Pt7ZnSi2 (I4/mmm)

The starting structure is a guess, made by putting other elements into another crystal's structure, and relaxing or resizing it with learned potentials.

Our DFT code relaxed the cell in r2SCAN, with our DFT code's soft PAW datasets, plane waves to 500 eV, Gaussian smearing of 0.1 eV. That geometry also served for the hybrid HSE06 (our DFT code). A copy was also relaxed with PBEsol (our DFT code) and the machine-learned potential MACE-MPA-0.

Computing times, on virtual CPUs of a shared AMD EPYC server
Method | k-points | One run
r2SCAN (our DFT code) | 8×8×8 | 93 s on 1 CPU
r2SCAN (VASP) | 8×8×8 | not given
PBEsol (our DFT code) | 8×8×8 | 62 s on 1 CPU
HSE06 (our DFT code) | 8×8×8 | 72 s on 16 CPUs
MACE-MPA-0 | n/a | under 1 s on 1 CPU
One run is the wall time to compute the 10-atom cell from scratch, at fixed geometry with those k-points, plus any analysis of its bands, orbitals and charges, which differs between methods.

HSE06 tends to make a metal's bands too wide and its moments too large, so a GGA is often nearer to measurement. The density of states is a broadened average over interpolated bands, and can be 20% or more from the value at the Fermi level itself.

Tetragonal, I4/mmm (No. 139), with a = 3.959 Å, c = 19.412 Å
Si 4e (0, 0, 0.1738)
Zn 2b (0, 0, 1/2)
Pt 2a (0, 0, 0), 4d (0, 1/2, 1/4), 8g (0, 1/2, 0.1020)

Property | Method and value
Formation energy (eV/atom) | r2SCAN gives −0.619, PBEsol gives −0.584, MACE-MPA-0 gives −0.579
Volume per atom (Å³) | r2SCAN gives 15.21, PBEsol gives 15.02, MACE-MPA-0 gives 15.48
Bulk modulus (GPa) | PBEsol gives 234, MACE-MPA-0 gives 192
Density of states at E_F (states/eV per atom) | r2SCAN gives 0.39, HSE06 gives 0.30, PBEsol gives 0.41
Shear modulus (GPa) | PBEsol gives 79, MACE-MPA-0 gives 61
Debye temperature from elasticity (K) | PBEsol gives 297, MACE-MPA-0 gives 263
Highest phonon at Γ (cm⁻¹) | PBEsol gives 409, MACE-MPA-0 gives 365

It has no band gap in r2SCAN, and the states at the Fermi level are mainly Pt d. It has none in HSE06 either.

At 0 K, PBEsol finds no imaginary vibration at the zone centre.